Relaxed surfaces of SnSe (Cmcm)

Miller indices refer to the conventional cell with roughly a = 4.3 Å, b = 12.0 Å, c = 4.3 Å. A slab's termination, or an adsorbate's site, needn't be the most stable one. Unless it was free, the lattice is the bulk crystal's, which may come from another functional.

A (010) slab (6 Se and 6 Sn atoms), relaxed in r2SCAN+rVV10 with the first 4 atoms held:
12
Lattice="4.1565 0 0 0 4.1843 0 0 0 28.6858" pbc="T T F"
Sn 3.117 2.092 12.859
Se 1.039 0 13.137
Se 3.117 2.092 15.549
Sn 1.039 0 15.827
Sn 3.117 0 6.94
Se 1.039 2.092 7.222
Se 3.117 0 9.642
Sn 1.039 2.092 9.931
Sn 3.117 0 18.755
Se 1.039 2.092 19.044
Se 3.117 0 21.463
Sn 1.039 2.092 21.746

A (010) slab (8 Se and 8 Sn atoms), relaxed in r2SCAN+rVV10 with the first 4 atoms held:
16
Lattice="4.1565 0 0 0 4.1843 0 0 0 34.4044" pbc="T T F"
Se 3.117 2.092 15.549
Sn 1.039 0 15.827
Sn 3.117 0 18.577
Se 1.039 2.092 18.856
Sn 3.117 0 6.879
Se 1.039 2.092 7.184
Se 3.117 0 9.58
Sn 1.039 2.092 9.891
Sn 3.117 2.092 12.824
Se 1.039 0 13.106
Se 3.117 0 21.298
Sn 1.039 2.092 21.58
Sn 3.117 2.092 24.513
Se 1.039 0 24.824
Se 3.117 2.092 27.221
Sn 1.039 0 27.525

A (010) slab (4 Se and 4 Sn atoms), relaxed in RPBE with the first 4 atoms held:
8
Lattice="4.1565 0 0 0 4.1843 0 0 0 22.9829" pbc="T T F"
Se 3.117 0 9.876
Sn 1.039 2.092 10.124
Sn 3.117 2.092 12.859
Se 1.039 0 13.107
Sn 3.117 0 7.094
Se 1.039 2.092 7.33
Se 3.117 2.092 15.653
Sn 1.039 0 15.889

A (010) slab (4 Se and 4 Sn atoms), relaxed in RPBE with the first 4 atoms held:
8
Lattice="4.1565 0 0 0 4.1843 0 0 0 22.9829" pbc="T T F"
Sn 3.117 0 5.844
Se 1.039 2.092 6.08
Se 3.117 0 8.626
Sn 1.039 2.092 8.874
Sn 3.117 2.092 12.193
Se 1.039 0 12.565
Se 3.117 2.092 14.966
Sn 1.039 0 15.323

A (010) slab with N added as an adsorbate (1 N, 8 Se and 8 Sn atoms), relaxed in RPBE with the first 8 atoms held:
17
Lattice="4.1565 4.1843 0 -4.1565 4.1843 0 0 0 22.9829" pbc="T T F"
Sn -1.039 4.184 5.844
Sn 3.117 4.184 5.844
Se 1.039 2.092 6.08
Se 1.039 6.276 6.08
Se -1.039 4.184 8.626
Se 3.117 4.184 8.626
Sn 1.039 2.092 8.874
Sn 1.039 6.276 8.874
Sn 1.522 2.115 13.816
Se 3.8 4.381 14.607
Se -0.192 4.106 14.688
Sn 1.681 6.425 14.809
Se -1.929 6.161 16.531
Sn 3.671 4.435 17.456
N 0.781 2.001 17.595
Sn -0.279 3.916 17.576
Se 1.547 6.604 17.643

A (010) slab with C added as an adsorbate (1 C, 8 Se and 8 Sn atoms), relaxed in RPBE with the first 8 atoms held:
17
Lattice="4.1565 4.1843 0 -4.1565 4.1843 0 0 0 22.9829" pbc="T T F"
Sn -1.039 4.184 5.844
Sn 3.117 4.184 5.844
Se 1.039 2.092 6.08
Se 1.039 6.276 6.08
Se -1.039 4.184 8.626
Se 3.117 4.184 8.626
Sn 1.039 2.092 8.874
Sn 1.039 6.276 8.874
Sn 1.718 1.883 13.775
Se -0.522 4.194 14.526
Se 3.959 4.191 14.526
Sn 1.719 6.112 14.695
Se 1.716 2.567 16.569
Sn -0.724 4.03 17.371
Sn 0 8.214 17.37
Se 1.715 6.011 17.603
C -2.44 5.328 17.748

A (010) slab with C added as an adsorbate (1 C, 8 Se and 8 Sn atoms), relaxed in RPBE with the first 8 atoms held:
17
Lattice="4.1565 4.1843 0 -4.1565 4.1843 0 0 0 22.9829" pbc="T T F"
Sn -1.039 4.184 5.844
Sn 3.117 4.184 5.844
Se 1.039 2.092 6.08
Se 1.039 6.276 6.08
Se -1.039 4.184 8.626
Se 3.117 4.184 8.626
Sn 1.039 2.092 8.874
Sn 1.039 6.276 8.874
Sn -0.657 4.766 14.165
Se -2.59 2.751 14.541
Se 1.526 2.898 14.616
Sn -0.326 0.584 14.79
Se -0.737 4.955 17.065
Sn 1.895 6.241 17.279
Sn 1.707 3.1 17.378
Se 0.176 0.495 17.73
C -2.15 4.042 18.047

A (010) slab with C added as an adsorbate (1 C, 8 Se and 8 Sn atoms), relaxed in RPBE with the first 8 atoms held:
17
Lattice="4.1565 4.1843 0 -4.1565 4.1843 0 0 0 22.9829" pbc="T T F"
Sn -1.039 4.184 5.844
Sn 3.117 4.184 5.844
Se 1.039 2.092 6.08
Se 1.039 6.276 6.08
Se -1.039 4.184 8.626
Se 3.117 4.184 8.626
Sn 1.039 2.092 8.874
Sn 1.039 6.276 8.874
Se -3.064 3.72 14.299
Sn -0.807 1.508 14.508
Sn -1.165 5.692 14.509
Se 1.093 3.839 14.636
Sn 1.092 3.904 17.371
Se -0.525 1.458 17.543
Se -1.446 5.641 17.543
C -3.064 4.696 18.062
Sn 1.092 7.028 19.1

A (010) slab with O added as an adsorbate (1 O, 8 Se and 8 Sn atoms), relaxed in RPBE with the first 8 atoms held:
17
Lattice="4.1565 4.1843 0 -4.1565 4.1843 0 0 0 22.9829" pbc="T T F"
Sn -1.039 4.184 5.844
Sn 3.117 4.184 5.844
Se 1.039 2.092 6.08
Se 1.039 6.276 6.08
Se -1.039 4.184 8.626
Se 3.117 4.184 8.626
Sn 1.039 2.092 8.874
Sn 1.039 6.276 8.874
Sn -1.359 6.362 13.922
Se 1.153 4.211 14.837
Se -3.231 4.463 14.756
Sn -1.158 2.345 14.905
Se -0.608 6.176 16.594
Se -1.295 2.516 17.715
Sn 1.033 4.061 17.742
Sn -3.428 4.405 17.657
O -2.108 6.216 17.659

A (010) slab with O added as an adsorbate (1 O, 8 Se and 8 Sn atoms), relaxed in RPBE with the first 8 atoms held:
17
Lattice="4.1565 4.1843 0 -4.1565 4.1843 0 0 0 22.9829" pbc="T T F"
Sn -1.039 4.184 5.844
Sn 3.117 4.184 5.844
Se 1.039 2.092 6.08
Se 1.039 6.276 6.08
Se -1.039 4.184 8.626
Se 3.117 4.184 8.626
Sn 1.039 2.092 8.874
Sn 1.039 6.276 8.874
Sn -0.588 5.892 14.042
Se -2.844 3.985 14.242
Sn -0.753 1.927 14.556
Se 1.393 3.944 14.682
Se -1.133 6.428 16.832
Sn -2.996 4.078 17.03
Se -0.888 1.971 17.372
O -0.22 5.519 18.179
Sn 0.989 3.871 18.422

A (010) slab with O added as an adsorbate (1 O, 8 Se and 8 Sn atoms), relaxed in RPBE with the first 8 atoms held:
17
Lattice="4.1565 4.1843 0 -4.1565 4.1843 0 0 0 22.9829" pbc="T T F"
Sn -1.039 4.184 5.844
Sn 3.117 4.184 5.844
Se 1.039 2.092 6.08
Se 1.039 6.276 6.08
Se -1.039 4.184 8.626
Se 3.117 4.184 8.626
Sn 1.039 2.092 8.874
Sn 1.039 6.276 8.874
Sn -0.966 2.432 14.26
Se -2.928 4.596 14.296
Se 1.17 4.531 14.4
Sn -0.99 6.538 14.615
Sn -3.664 4.295 17.019
Se -0.956 2.437 17.052
Sn 1.012 4.43 17.253
Se -1.188 6.367 17.613
O -2.328 5.011 18.334

A (010) slab (8 Se and 8 Sn atoms), relaxed in RPBE with the first 8 atoms held:
16
Lattice="4.1565 4.1843 0 -4.1565 4.1843 0 0 0 22.9829" pbc="T T F"
Sn -1.039 4.184 5.844
Sn 3.117 4.184 5.844
Se 1.039 2.092 6.08
Se 1.039 6.276 6.08
Se -1.039 4.184 8.626
Se 3.117 4.184 8.626
Sn 1.039 2.092 8.874
Sn 1.039 6.276 8.874
Se 1.029 2.185 14.236
Se 1.029 6.37 14.235
Sn -1.049 4.277 14.341
Sn 3.108 4.277 14.341
Sn 1.029 2.186 17.072
Sn 1.029 6.37 17.071
Se -1.049 4.278 17.176
Se 3.107 4.278 17.176

A (010) slab with CO added as an adsorbate (1 C, 1 O, 8 Se and 8 Sn atoms), relaxed in RPBE with the first 8 atoms held:
18
Lattice="4.1565 4.1843 0 -4.1565 4.1843 0 0 0 22.9829" pbc="T T F"
Sn -1.039 4.184 5.844
Sn 3.117 4.184 5.844
Se 1.039 2.092 6.08
Se 1.039 6.276 6.08
Se -1.039 4.184 8.626
Se 3.117 4.184 8.626
Sn 1.039 2.092 8.874
Sn 1.039 6.276 8.874
Se -3.731 3.833 13.926
Se 0.425 3.832 13.925
Sn -1.652 1.74 14.029
Sn -1.651 5.923 14.026
Sn -3.733 3.832 16.756
Sn 0.43 3.833 16.758
Se -1.653 1.741 16.865
Se -1.654 5.925 16.861
C -1.07 4.251 20.882
O -2.182 4.322 21.122

A (010) slab with H added as an adsorbate (1 H, 8 Se and 8 Sn atoms), relaxed in RPBE with the first 8 atoms held:
17
Lattice="4.1565 4.1843 0 -4.1565 4.1843 0 0 0 22.9829" pbc="T T F"
Sn -1.039 4.184 5.844
Sn 3.117 4.184 5.844
Se 1.039 2.092 6.08
Se 1.039 6.276 6.08
Se -1.039 4.184 8.626
Se 3.117 4.184 8.626
Sn 1.039 2.092 8.874
Sn 1.039 6.276 8.874
Se 0.775 4.537 13.869
Se -3.384 4.535 14.11
Sn -1.306 2.443 14.222
Sn -1.305 6.626 14.222
Sn -3.378 4.535 16.917
Se -1.301 2.442 17.05
Se -1.3 6.628 17.05
Sn 0.773 4.532 17.339
H 0.772 4.531 19.138

A (010) slab with H added as an adsorbate (1 H, 8 Se and 8 Sn atoms), relaxed in RPBE with the first 8 atoms held:
17
Lattice="4.1565 4.1843 0 -4.1565 4.1843 0 0 0 22.9829" pbc="T T F"
Sn -1.039 4.184 5.844
Sn 3.117 4.184 5.844
Se 1.039 2.092 6.08
Se 1.039 6.276 6.08
Se -1.039 4.184 8.626
Se 3.117 4.184 8.626
Sn 1.039 2.092 8.874
Sn 1.039 6.276 8.874
Sn -1.415 2.273 12.245
Sn -0.647 6.454 12.234
Se -3.117 4.49 12.347
Se 1.047 3.871 12.705
H 1.05 2.502 13.393
Se -1.161 2.185 15.111
Se -0.908 6.364 15.104
Sn -3.115 4.429 15.187
Sn 1.043 4.431 15.647

A (010) slab with H added as an adsorbate (1 H, 8 Se and 8 Sn atoms, net moment 0.2 μB), relaxed in RPBE with the first 8 atoms held:
17
Lattice="4.1565 4.1843 0 -4.1565 4.1843 0 0 0 22.9829" pbc="T T F"
Sn -1.039 4.184 5.844
Sn 3.117 4.184 5.844
Se 1.039 2.092 6.08
Se 1.039 6.276 6.08
Se -1.039 4.184 8.626
Se 3.117 4.184 8.626
Sn 1.039 2.092 8.874
Sn 1.039 6.276 8.874
Sn -1.477 2.225 12.075
Sn -0.73 6.411 12.064
Se -3.18 4.447 12.414
Se 0.976 3.926 12.685
H 0.976 2.359 12.867
Se -1.229 2.113 14.926
Se -0.976 6.297 14.915
Sn -3.182 4.319 15.212
Sn 0.974 4.289 15.503

A (010) slab (4 Se and 4 Sn atoms), relaxed in RPBE with the first 4 atoms held:
8
Lattice="4.2242 0 0 0 4.2488 0 0 0 23.1532" pbc="T T F"
Se 3.168 0 9.89
Sn 1.056 2.124 10.12
Sn 3.168 2.124 13.034
Se 1.056 0 13.263
Sn 3.168 0 7.136
Se 1.056 2.124 7.338
Se 3.168 2.124 15.815
Sn 1.056 0 16.017

A (010) slab (4 Se and 4 Sn atoms), relaxed in RPBE with the first 4 atoms held:
8
Lattice="4.2242 0 0 0 4.2488 0 0 0 23.1532" pbc="T T F"
Sn 3.168 0 5.886
Se 1.056 2.124 6.088
Se 3.168 0 8.64
Sn 1.056 2.124 8.87
Sn 3.168 2.124 14.446
Se 1.056 0 14.483
Sn 1.056 0 17.24
Se 3.168 2.124 17.203

A (010) slab with O added as an adsorbate (1 O, 8 Se and 8 Sn atoms), relaxed in RPBE with the first 8 atoms held:
17
Lattice="4.2242 4.2488 0 -4.2242 4.2488 0 0 0 23.1532" pbc="T T F"
Sn -1.056 4.249 5.886
Sn 3.168 4.249 5.886
Se 1.056 2.124 6.088
Se 1.056 6.373 6.088
Se -1.056 4.249 8.64
Se 3.168 4.249 8.64
Sn 1.056 2.124 8.87
Sn 1.056 6.373 8.87
Se -2.847 5.383 13.921
Se 1.473 5.743 14.226
Sn 3.443 3.602 14.336
Sn -0.538 3.615 14.38
O 1.173 2.216 15.42
Sn 1.388 5.949 17.026
Se 3.606 3.901 17.098
Se -0.887 4.037 17.127
Sn 1.307 1.69 17.55

A (010) slab with O added as an adsorbate (1 O, 8 Se and 8 Sn atoms), relaxed in RPBE with the first 8 atoms held:
17
Lattice="4.2242 4.2488 0 -4.2242 4.2488 0 0 0 23.1532" pbc="T T F"
Sn -1.056 4.249 5.886
Sn 3.168 4.249 5.886
Se 1.056 2.124 6.088
Se 1.056 6.373 6.088
Se -1.056 4.249 8.64
Se 3.168 4.249 8.64
Sn 1.056 2.124 8.87
Sn 1.056 6.373 8.87
Sn -0.331 6.461 14.038
Se 2.164 4.212 14.884
Se -2.066 4.464 14.881
Sn -0.079 2.225 14.969
Se 0.469 6.457 16.694
O -1.037 6.459 17.747
Se -0.171 2.223 17.764
Sn 2 4.145 17.76
Sn -2.231 4.531 17.756

A (010) slab (8 Se and 8 Sn atoms), relaxed in RPBE with the first 8 atoms held:
16
Lattice="4.2242 4.2488 0 -4.2242 4.2488 0 0 0 23.1532" pbc="T T F"
Sn -1.056 4.249 5.886
Sn 3.168 4.249 5.886
Se 1.056 2.124 6.088
Se 1.056 6.373 6.088
Se -1.056 4.249 8.64
Se 3.168 4.249 8.64
Sn 1.056 2.124 8.87
Sn 1.056 6.373 8.87
Se 1.017 1.877 14.013
Se 1.016 6.127 14.014
Sn -1.099 4.004 14.112
Sn 3.126 4.004 14.113
Sn 1.015 1.877 16.826
Sn 1.014 6.124 16.827
Se -1.095 4.002 16.926
Se 3.129 4.002 16.927

A (010) slab with CO added as an adsorbate (1 C, 1 O, 8 Se and 8 Sn atoms), relaxed in RPBE with the first 8 atoms held:
18
Lattice="4.2242 4.2488 0 -4.2242 4.2488 0 0 0 23.1532" pbc="T T F"
Sn -1.056 4.249 5.886
Sn 3.168 4.249 5.886
Se 1.056 2.124 6.088
Se 1.056 6.373 6.088
Se -1.056 4.249 8.64
Se 3.168 4.249 8.64
Sn 1.056 2.124 8.87
Sn 1.056 6.373 8.87
Se -3.198 3.541 14.021
Se 1.027 3.541 14.019
Sn -1.085 1.414 14.119
Sn -1.085 5.66 14.116
Sn -3.201 3.54 16.832
Sn 1.032 3.54 16.832
Se -1.086 1.417 16.935
Se -1.085 5.667 16.931
C -0.35 4.016 20.976
O -1.452 4.069 21.26

A (010) slab (8 Se and 8 Sn atoms), relaxed in RPBE with the first 8 atoms held:
16
Lattice="4.2242 4.2488 0 -4.2242 4.2488 0 0 0 23.1532" pbc="T T F"
Sn -1.056 4.249 5.886
Sn 3.168 4.249 5.886
Se 1.056 2.124 6.088
Se 1.056 6.373 6.088
Se -1.056 4.249 8.64
Se 3.168 4.249 8.64
Sn 1.056 2.124 8.87
Sn 1.056 6.373 8.87
Se -3.198 3.541 14.021
Se 1.027 3.541 14.019
Sn -1.085 1.414 14.119
Sn -1.085 5.66 14.116
Sn -3.201 3.54 16.832
Sn 1.032 3.54 16.832
Se -1.086 1.417 16.935
Se -1.085 5.667 16.931

A (010) slab with N added as an adsorbate (1 N, 8 Se and 8 Sn atoms), relaxed in RPBE with the first 8 atoms held:
17
Lattice="4.2242 4.2488 0 -4.2242 4.2488 0 0 0 23.1532" pbc="T T F"
Sn -1.056 4.249 5.886
Sn 3.168 4.249 5.886
Se 1.056 2.124 6.088
Se 1.056 6.373 6.088
Se -1.056 4.249 8.64
Se 3.168 4.249 8.64
Sn 1.056 2.124 8.87
Sn 1.056 6.373 8.87
Sn -0.793 6.5 13.931
Se -2.687 4.568 14.657
Sn -0.621 2.378 14.842
Se 1.712 4.257 14.761
Se -0.087 6.343 16.645
Sn -2.812 4.597 17.481
Sn 1.592 4.03 17.611
Se -0.763 2.568 17.653
N -1.559 6.362 17.68

A (010) slab with N added as an adsorbate (1 N, 8 Se and 8 Sn atoms), relaxed in RPBE with the first 8 atoms held:
17
Lattice="4.2242 4.2488 0 -4.2242 4.2488 0 0 0 23.1532" pbc="T T F"
Sn -1.056 4.249 5.886
Sn 3.168 4.249 5.886
Se 1.056 2.124 6.088
Se 1.056 6.373 6.088
Se -1.056 4.249 8.64
Se 3.168 4.249 8.64
Sn 1.056 2.124 8.87
Sn 1.056 6.373 8.87
Sn -1.624 6.082 14.123
Se -3.561 4.209 14.871
Sn -1.527 2.023 15.042
Se 0.376 4.358 14.954
Se 2.471 2.554 16.834
Sn -3.515 4.094 17.698
Sn 0.159 4.232 17.805
Se -1.36 1.897 17.853
N -1.739 5.338 17.879
